Relaxed structures: P6/mmm YSi2(10-10) on Fm-3m Cu(100)

5 cells of YSi2(10-10) on 13 of Cu(100), with [2-423] along [015]; the film is strained by +2.4% and +0.1% in the plane and −0.7% along its normal. The learned potential PET-MAD placed the film on the substrate, for up to three pairs of terminations. DFT then relaxed up to 6 Å on each side of the interface, with the rest of the substrate held and the rest of the film rigid, and the same atoms of each slab alone.

The interface (91 Cu, 40 Si and 20 Y atoms), relaxed in r2SCAN+rVV10:
151
Lattice="-7.5718 -5.0479 0 5.0479 -7.5718 0 0 0 38.4" pbc="T T F"
Cu -2.524 -10.097 6.816
Cu 0 -10.097 6.816
Cu -5.048 -7.573 6.816
Cu -2.524 -7.573 6.816
Cu 0 -7.573 6.816
Cu 2.524 -7.573 6.816
Cu -5.048 -5.049 6.816
Cu -2.524 -5.049 6.816
Cu 0 -5.049 6.816
Cu 2.524 -5.049 6.816
Cu -2.524 -2.525 6.816
Cu 0 -2.525 6.816
Cu 0 -0.001 6.816
Cu -1.263 -11.359 8.534
Cu -3.787 -8.835 8.534
Cu -1.263 -8.835 8.534
Cu 1.261 -8.835 8.534
Cu -6.31 -6.311 8.534
Cu -3.787 -6.311 8.534
Cu -1.263 -6.311 8.534
Cu 1.261 -6.311 8.534
Cu 3.785 -6.311 8.534
Cu -3.787 -3.787 8.534
Cu -1.263 -3.787 8.534
Cu 1.261 -3.787 8.534
Cu -1.263 -1.263 8.534
Cu -2.523 -10.095 10.312
Cu 0.001 -10.095 10.312
Cu -5.047 -7.571 10.312
Cu -2.523 -7.571 10.312
Cu 0.001 -7.571 10.312
Cu 2.525 -7.571 10.312
Cu -7.571 -5.047 10.312
Cu -5.047 -5.047 10.312
Cu -2.523 -5.047 10.312
Cu 0.001 -5.047 10.312
Cu 2.525 -5.047 10.312
Cu -2.523 -2.523 10.312
Cu 0.001 -2.523 10.312
Cu -1.262 -11.358 12.065
Cu -3.786 -8.834 12.065
Cu -1.262 -8.834 12.065
Cu 1.262 -8.834 12.065
Cu -6.31 -6.31 12.065
Cu -3.786 -6.31 12.065
Cu -1.262 -6.31 12.065
Cu 1.262 -6.31 12.065
Cu 3.786 -6.31 12.065
Cu -3.786 -3.786 12.065
Cu -1.262 -3.786 12.065
Cu 1.262 -3.786 12.065
Cu -1.262 -1.262 12.065
Cu -2.543 -10.122 13.849
Cu -0.007 -10.103 13.829
Cu -5.062 -7.574 13.849
Cu -2.556 -7.59 13.834
Cu 0.024 -7.594 13.823
Cu 2.554 -7.572 13.838
Cu 5.039 -7.557 13.843
Cu 0.026 -5.052 13.809
Cu 2.538 -5.061 13.841
Cu -5.069 -5.035 13.837
Cu -2.541 -5.041 13.825
Cu -2.512 -2.514 13.825
Cu 0.006 -2.505 13.836
Cu -1.243 -6.325 15.486
Cu -1.234 -3.788 15.54
Cu -3.838 -8.871 15.634
Cu -1.286 -8.88 15.555
Cu 1.312 -8.84 15.591
Cu -6.349 -6.253 15.613
Cu -3.829 -6.28 15.579
Cu 1.309 -6.343 15.589
Cu -3.797 -3.752 15.586
Cu 1.26 -3.809 15.602
Cu -1.282 -11.354 15.668
Cu 3.793 -6.343 15.719
Cu -1.24 -1.248 15.651
Cu -2.468 -7.59 17.234
Cu -2.43 -5.02 17.234
Cu -0.063 -7.628 17.259
Cu -5.2 -7.417 17.349
Cu -0.037 -5.137 17.345
Cu 0.075 -9.985 17.389
Cu 0.012 -2.69 17.394
Cu -2.49 -2.615 17.4
Cu -2.627 -10.027 17.536
Cu 2.401 -5.143 17.507
Cu -4.962 -4.893 17.513
Cu 2.556 -7.707 17.587
Cu -7.483 -5.037 17.61
Si -3.545 -6.278 18.738
Si -4.165 -8.682 18.898
Si 0.997 -6.635 18.945
Si -1.159 -11.008 18.998
Si -1.05 -1.512 18.994
Y 1.467 -9.932 20.208
Y -1.68 -7.988 20.172
Y 3.642 -6.325 20.213
Y 0.03 -4.231 20.228
Y -5.799 -5.989 20.315
Si -2.797 -5.211 20.774
Si -4.702 -8.6 21.217
Si 0.877 -7.078 21.242
Si -1.212 -10.71 21.31
Si -0.885 -1.636 21.329
Si -0.136 -8.89 22.424
Si -3.662 -6.808 22.38
Si 1.853 -5.289 22.42
Si -1.871 -3.506 22.393
Si -2.329 -12.446 22.45
Y -2.961 -9.619 23.621
Y 2.546 -8.11 23.632
Y -0.929 -6.106 23.578
Y -4.528 -4.103 23.615
Y 1.031 -2.57 23.629
Si -2.224 -12.402 24.723
Si -0.205 -8.868 24.723
Si -3.738 -6.849 24.723
Si 1.814 -5.335 24.723
Si -1.719 -3.316 24.723
Si -1.216 -10.635 25.883
Si -4.75 -8.616 25.883
Si 0.803 -7.101 25.883
Si -2.731 -5.082 25.883
Si -0.712 -1.549 25.883
Y 1.56 -9.879 26.991
Y -1.974 -7.86 26.991
Y 3.579 -6.345 26.991
Y -5.507 -5.841 26.991
Y 0.046 -4.326 26.991
Si -1.212 -10.639 28.188
Si -4.745 -8.62 28.188
Si 0.807 -7.106 28.188
Si -2.726 -5.087 28.188
Si -0.707 -1.553 28.188
Si -2.228 -12.399 29.378
Si -0.209 -8.866 29.378
Si -3.742 -6.847 29.378
Si 1.811 -5.332 29.378
Si -1.723 -3.313 29.378
Y -2.981 -9.626 30.567
Y 2.571 -8.111 30.567
Y -0.962 -6.092 30.567
Y -4.496 -4.073 30.567
Y 1.057 -2.559 30.567
Si -2.225 -12.407 31.65
Si -0.206 -8.873 31.65
Si -3.74 -6.854 31.65
Si 1.813 -5.34 31.65
Si -1.721 -3.321 31.65

The strained slab of P6/mmm YSi2(10-10) alone (40 Si and 20 Y atoms), relaxed in r2SCAN+rVV10:
60
Lattice="-7.5718 -5.0479 0 5.0479 -7.5718 0 0 0 25.92" pbc="T T F"
Si -1.231 -10.654 6.652
Si -4.765 -8.635 6.652
Si 0.788 -7.12 6.652
Si -2.746 -5.101 6.652
Si -0.727 -1.568 6.652
Y 1.544 -9.896 7.776
Y -1.99 -7.877 7.776
Y 3.563 -6.362 7.776
Y -5.523 -5.857 7.775
Y 0.03 -4.343 7.775
Si -1.235 -10.652 8.903
Si -4.768 -8.633 8.903
Si 0.784 -7.118 8.903
Si -2.749 -5.099 8.903
Si -0.73 -1.566 8.903
Si -2.239 -12.422 10.088
Si -0.22 -8.888 10.088
Si -3.753 -6.869 10.088
Si 1.8 -5.355 10.088
Si -1.734 -3.336 10.088
Y -2.997 -9.645 11.285
Y 2.556 -8.131 11.285
Y -0.977 -6.112 11.285
Y -4.511 -4.093 11.285
Y 1.042 -2.578 11.285
Si -2.24 -12.422 12.382
Si -0.22 -8.889 12.382
Si -3.754 -6.87 12.382
Si 1.799 -5.355 12.382
Si -1.735 -3.336 12.382
Si -1.232 -10.655 13.542
Si -4.765 -8.636 13.542
Si 0.787 -7.122 13.542
Si -2.746 -5.103 13.542
Si -0.727 -1.569 13.542
Y 1.545 -9.899 14.65
Y -1.989 -7.88 14.65
Y 3.564 -6.366 14.65
Y -5.523 -5.861 14.65
Y 0.03 -4.346 14.65
Si -1.227 -10.659 15.847
Si -4.761 -8.64 15.847
Si 0.792 -7.126 15.847
Si -2.742 -5.107 15.847
Si -0.723 -1.573 15.847
Si -2.243 -12.42 17.037
Si -0.224 -8.886 17.037
Si -3.757 -6.867 17.037
Si 1.795 -5.353 17.037
Si -1.738 -3.333 17.037
Y -2.997 -9.646 18.227
Y 2.556 -8.132 18.227
Y -0.978 -6.112 18.227
Y -4.511 -4.093 18.227
Y 1.041 -2.579 18.227
Si -2.241 -12.427 19.309
Si -0.222 -8.893 19.309
Si -3.755 -6.874 19.309
Si 1.797 -5.36 19.309
Si -1.736 -3.341 19.309
